Relaxed structures: amorphous Co73Zr15B12

A learned potential made each cell by melting and quenching, and DFT then relaxed it at 0 K.

A cell of the glass, with its volume free (B12Co72Zr15), relaxed in r2SCAN:
99
Lattice="10.5568 0 0 0 10.5568 0 0 0 10.5568" pbc="T T T"
Co 1.308 8.214 0.025
Co 3.606 8.97 0.05
Co 0.615 5.539 0.086
Co 5.518 1.576 0.36
Zr 3.045 4.161 0.425
Co 8.063 2.516 0.484
Co 7.025 6.084 0.535
Zr 0.348 2.145 0.62
Co 6.048 3.806 0.73
Co 3.26 1.696 0.949
B 4.942 5.753 0.952
Zr 9.569 7.481 1.013
Zr 8.022 10.478 0.991
Co 8.802 4.676 1.064
Co 6.95 8.239 1.512
Co 0.136 10.008 1.835
Co 4.772 10.32 1.832
Co 1.891 6.769 1.865
Co 2.264 9.123 2.025
B 9.258 2.884 2.325
Co 6.661 1.198 2.481
Zr 4.637 7.712 2.52
Co 2.172 0.776 2.636
Zr 0.332 4.804 2.565
Co 5.716 4.964 2.729
Co 7.426 3.354 2.777
Co 2.392 3.251 2.895
Co 3.474 5.261 2.856
B 6.463 9.528 2.898
Zr 4.679 2.317 3.239
Co 8.737 8.979 3.248
Zr 7.948 6.183 3.321
Co 9.046 1.056 3.352
Co 0.411 2.114 3.376
Co 0.18 7.543 3.381
B 2.238 7.939 3.694
B 7.51 10.444 3.91
Co 3.278 9.64 4.212
Co 1.925 6.087 4.365
Zr 0.623 9.925 4.444
Co 5.57 10.549 4.387
Co 8.998 3.611 4.562
Co 5.584 6.002 4.836
Co 2.299 1.725 4.919
Co 7.272 1.713 4.853
Co 6.468 3.877 4.907
Co 0.957 3.724 4.977
Co 10.249 5.732 4.998
Co 3.824 7.376 5.016
B 3.925 0.638 5.176
Co 9.394 7.865 5.268
Zr 6.569 8.361 5.307
Zr 3.679 4.262 5.484
Co 8.644 10.105 5.57
Co 1.807 7.947 6.044
Co 5.022 1.957 6.08
Zr 9.85 1.66 6.218
Co 4.453 9.514 6.44
Zr 7.907 5.524 6.479
Co 1.633 5.378 6.642
Co 6.787 0.388 6.727
Co 10.114 4.197 6.937
Co 7.36 2.825 7.03
Co 1.756 2.87 7.016
Co 0.03 9.448 7.033
Co 10.413 6.792 7.073
Zr 2.433 0.311 7.173
Co 5.614 4.537 7.251
Co 8.401 8.174 7.386
B 3.854 2.622 7.567
Zr 4.313 6.97 7.563
Co 6.235 9.04 8.044
Co 8.646 10.374 8.238
Co 4.935 0.818 8.301
Co 3.248 4.481 8.294
Co 2.324 8.536 8.412
Co 6.831 6.623 8.546
Co 0.413 1.226 8.637
Co 9.188 2.882 8.669
Co 1.599 6.316 8.725
B 4.255 9.456 8.654
B 0.869 9.81 8.835
Co 0.934 3.943 8.893
Co 7.144 1.467 9.04
Co 5.234 3.025 9.022
Co 10.25 8.018 8.965
Co 9.078 5.953 9.098
Co 2.786 2.046 9.212
Co 7.359 4.238 9.228
Co 5.173 5.281 9.551
B 9.131 1.194 9.707
Co 7.85 8.394 9.735
B 3.925 0.335 9.96
B 9.762 4.222 10.004
Co 5.466 7.605 10.235
Co 5.842 9.899 10.155
Co 10.039 10.018 10.175
Co 1.892 0.009 10.432
Co 3.232 6.687 10.363

A cell of the glass, with its volume free (B12Co74Zr15), relaxed in r2SCAN:
101
Lattice="10.6015 0 0 0 10.6015 0 0 0 10.6015" pbc="T T T"
Co 4.14 10.102 0.04
Co 5.678 2.308 0.098
Co 6.872 6.393 0.061
B 3.601 6.288 0.293
Zr 1.729 8.092 0.396
Co 1.265 2.731 0.715
Co 9.447 3.236 0.862
Co 7.109 3.99 0.886
Zr 9.339 6.179 0.951
Co 6.266 10.481 1.152
Co 3.792 1.556 1.311
Co 5.009 5.186 1.306
Co 10.502 0.794 1.506
Co 7.577 8.366 1.647
Co 0.789 4.81 1.667
Co 8.108 1.61 1.809
Zr 4.799 8.146 1.769
B 8.422 10.24 1.832
B 4.833 3.317 1.921
Co 10.071 8.967 1.868
Co 2.35 10.034 1.978
B 1.969 1.573 2.133
Co 2.732 6.168 2.058
Co 2.831 3.709 2.244
Co 7.045 6.052 2.348
Co 5.911 1.768 2.565
Co 0.608 7.053 2.733
Co 8.488 4.114 2.803
B 2.373 8.187 2.779
Co 4.268 0.095 3.246
Co 6.285 3.852 3.438
B 6.573 7.58 3.544
Co 9.417 0.116 3.596
Co 1.232 0.511 3.612
Zr 10.576 2.798 3.579
B 7.838 2.223 3.718
Co 8.684 7.886 3.744
Zr 4.643 5.709 3.833
Zr 6.873 10.127 3.821
Co 9.839 5.651 3.866
Co 1.668 4.98 3.983
B 2.962 9.34 4.117
Zr 3.564 2.575 4.363
Co 2.623 7.192 4.43
Co 4.784 8.293 4.39
Co 7.57 5.799 4.573
Zr 0.505 8.806 4.663
Co 6.2 1.952 4.987
Co 8.163 3.678 5.22
Co 2.462 0.429 5.444
Co 4.733 10.219 5.544
Co 10.583 0.965 5.573
Co 8.422 1.379 5.551
Co 0.056 4.837 5.833
Co 2.909 5.039 5.928
Co 9.383 6.941 5.945
Co 8.928 9.629 5.931
Zr 6.78 7.786 6.027
Co 1.487 2.863 6.116
Co 1.251 6.735 6.273
Zr 5.696 4.39 6.416
Co 4.185 6.945 6.419
Co 2.747 8.782 6.381
Co 6.808 0.016 6.525
Co 4.87 1.517 6.829
B 2.842 1.654 7.041
Co 8.106 5.214 7.064
B 3.424 10.57 7.25
Co 7.099 2.466 7.386
Zr 9.768 3.074 7.459
Co 3.553 3.384 7.543
Co 4.896 9.067 7.73
Zr 0.967 0.392 7.782
Co 1.613 4.736 7.857
Co 8.834 0.571 7.978
Zr 10.373 8.376 7.96
Co 10.278 5.869 8.219
Co 2.222 7.208 8.237
Co 7.723 9.064 8.186
Co 3.843 5.608 8.301
Co 5.919 6.812 8.296
B 5.255 2.728 8.528
Co 8.18 6.852 8.716
Co 1.59 2.581 8.781
Co 2.667 9.453 8.87
Zr 6.191 0.452 9.011
Co 3.668 1.252 8.973
Co 6.194 4.406 9.146
Co 8.503 4.687 9.526
Co 4.165 7.776 9.641
Co 7.911 2.42 9.678
Co 0.157 4.176 9.838
Co 10.194 1.669 9.857
B 5.021 5.892 9.972
Co 1.734 5.748 10.103
Co 6.376 8.612 10.052
Zr 3.52 3.747 10.215
Co 0.059 9.924 10.17
Co 8.895 8.387 10.286
Co 8.41 0.029 10.429
Co 1.934 0.619 10.514

A cell of the glass, with its volume free (B12Co72Zr15), relaxed in r2SCAN:
99
Lattice="10.5772 0 0 0 10.5772 0 0 0 10.5772" pbc="T T T"
Co 5.171 6.44 0.216
Co 2.754 7.464 0.181
B 3.592 0.218 0.301
Co 7.316 7.561 0.273
Co 7.655 0.92 0.576
Co 9.515 5.585 0.599
Co 1.732 0.934 0.697
Co 9.004 9.524 0.729
Co 2.934 5.07 0.879
B 7.026 9.42 0.941
Co 9.95 1.48 1.204
Zr 0.51 7.504 1.336
B 5.994 1.755 1.494
B 4.107 7.539 1.583
Co 4.814 3.49 1.73
Zr 7.176 5.121 1.73
Co 3.23 9.33 1.746
Co 4.047 1.211 1.944
Co 9.741 3.727 2.044
Co 0.343 10.084 1.969
Co 2.113 2.857 2.134
Co 7.801 2.591 2.196
Co 5.899 8.009 2.258
Co 6.006 10.349 2.328
Co 4.833 5.882 2.472
Co 0.98 5.022 2.553
Co 8.489 0.277 2.735
Co 2.595 6.851 2.726
Zr 8.416 8.183 2.953
Co 2.208 0.427 3.18
Co 3.227 4.562 3.332
Co 9.326 5.717 3.291
Co 6.014 1.888 3.491
Zr 0.162 1.815 3.837
Co 1.975 8.694 3.839
Co 5.519 4.211 3.999
Co 3.725 2.476 4.062
Co 6.977 6.293 4.093
Co 10.368 9.619 4.098
B 6.831 0.191 4.298
Co 7.854 3.897 4.276
Co 0.087 7.146 4.445
Zr 4.317 10.181 4.55
Co 8.305 1.632 4.671
B 8.44 10.04 4.721
Co 10.106 4.098 4.792
Zr 4.494 6.795 4.832
Co 6.693 8.782 4.79
B 2.452 1.377 4.918
Zr 1.747 5.342 5.224
B 0.539 8.64 5.739
Co 1.637 10.417 5.655
Zr 6.061 2.201 6.026
Co 1.517 2.753 6.021
Co 4.026 4.033 5.995
Co 6.405 4.914 6.049
B 6.64 7.22 5.99
Co 2.488 8.035 6.011
Co 9.964 0.294 6.058
Co 9.118 8.545 6.108
Zr 8.799 5.882 6.287
Co 7.457 10.574 6.437
Co 3.577 1.467 6.578
Co 4.975 8.587 6.719
Zr 9.199 2.707 7.032
Co 0.56 6.865 7.205
Co 3.194 9.849 7.427
Co 0.754 4.354 7.6
Co 3.011 5.559 7.582
Co 7.15 8.469 7.562
Co 0.714 9.17 7.685
Co 5.482 0.119 7.803
Co 2.867 3.191 8.028
Zr 5.529 6.332 7.982
Zr 1.146 1.13 8.105
Co 7.018 3.939 8.138
Co 9.074 10.296 8.076
Co 2.823 7.714 8.321
Co 5.137 2.483 8.452
Co 7.305 1.511 8.715
Co 9.442 4.998 8.803
Co 3.517 0.912 8.994
Zr 9.266 7.632 9.084
B 2.635 4.598 9.415
B 1.107 8.054 9.422
Co 9.544 1.365 9.523
Co 1.138 6.039 9.477
B 3.493 6.137 9.55
Co 7.319 9.82 9.488
Co 4.718 4.433 9.676
Co 7.295 5.489 9.779
Co 2.323 9.606 9.828
Zr 4.941 8.857 9.951
Co 0.102 9.924 9.97
Co 5.442 0.877 10.353
Co 8.615 3.304 10.366
Zr 0.731 3.502 10.399
Co 3.373 2.648 10.526
Co 6.39 3.084 10.52

A cell of the glass, with its volume free (B12Co74Zr15), relaxed in r2SCAN:
101
Lattice="10.6156 0 0 0 10.6156 0 0 0 10.6156" pbc="T T T"
Co 1.36 1.048 0.057
Co 4.529 7.199 0.139
B 4.696 5.033 0.322
Co 0.816 7.419 0.473
Co 6.939 8.799 0.64
Co 0.772 3.257 0.678
Co 8.353 4.254 0.709
Co 9.218 8.203 0.69
Zr 3.241 3.043 1.184
B 10.274 1.246 1.328
Co 8.232 1.886 1.282
Co 5.988 3.527 1.31
Co 5.812 0.484 1.419
Co 9.646 6.068 1.491
Co 3.452 0.446 1.64
Zr 6.594 6.414 1.629
Co 2.796 7.313 1.595
Co 4.708 9.04 1.613
Co 1.277 5.394 1.769
Co 8.443 10.17 1.917
Co 0.342 9.572 2.059
Co 3.907 5.318 2.251
Co 1.373 1.444 2.427
B 0.605 7.434 2.499
Zr 10.107 3.426 2.956
Co 9.139 8.015 2.997
Co 2.48 9.087 3.005
Co 6.619 9.084 2.987
Co 6.952 1.062 3.248
Co 7.366 3.296 3.24
Co 8.266 5.39 3.178
Co 9.653 0.963 3.28
Co 2.066 3.945 3.484
B 2.801 0.521 3.604
Co 5.669 4.984 3.665
Co 2.141 6.493 3.709
Co 10.363 5.949 3.826
B 9.901 9.702 3.847
Co 4.646 10.296 3.902
Zr 4.566 2.441 4.015
Zr 4.587 7.514 4.005
B 1.92 2.011 4.249
Co 1 0.008 4.385
Co 8.093 10.01 4.546
B 7.23 4.808 4.794
Co 3.588 5.094 4.892
Co 8.45 1.949 4.976
Zr 7.778 7.266 5.066
Zr 0.578 8.032 5.061
B 6.132 9.329 5.077
Co 9.027 4.27 5.292
Co 6.338 0.808 5.488
Co 1.099 5.135 5.498
Co 2.958 9.158 5.531
Co 2.965 0.916 5.61
Co 6.499 3.228 5.708
Co 2.33 3.223 5.875
B 9.862 5.996 5.938
Co 5.845 5.664 6.04
Co 9.843 9.979 6.119
Zr 0.12 1.835 6.18
Co 2.826 6.883 6.323
B 1.36 10.292 6.342
B 8.165 0.68 6.462
Co 5.326 7.953 6.462
Co 4.82 10.232 6.681
Co 4.316 4.072 6.803
Co 7.316 9.413 6.815
Co 4.543 1.936 7.075
Co 9.256 7.895 7.232
Co 8.373 2.842 7.327
Co 0.007 4.069 7.336
Co 0.462 6.512 7.434
Co 8.585 5.364 7.472
Co 1.337 8.696 7.512
Co 2.262 4.969 7.657
Co 2.79 0.174 7.874
Co 6.674 1.16 7.915
Co 6.437 4.097 7.873
Co 7.045 7.007 7.903
Co 3.574 8.531 7.96
Co 8.885 0.113 8.229
Zr 4.539 6.119 8.429
Co 0.545 0.059 8.452
Zr 2.113 2.696 8.729
Co 2.078 7.027 9.046
Zr 5.732 9.136 9.07
B 8.191 4.306 9.187
Co 10.486 8.264 9.227
Co 8.219 8.73 9.166
Co 4.562 3.634 9.42
Zr 9.646 2.237 9.546
Zr 4.642 1.187 9.729
Zr 10.594 5.216 9.68
Co 6.927 2.744 9.82
Co 6.453 5.198 9.943
Co 8.31 6.506 9.905
Co 7.448 0.374 10.234
Zr 2.444 9.357 10.316
Co 2.659 5.252 10.439
Co 9.829 10.347 10.518
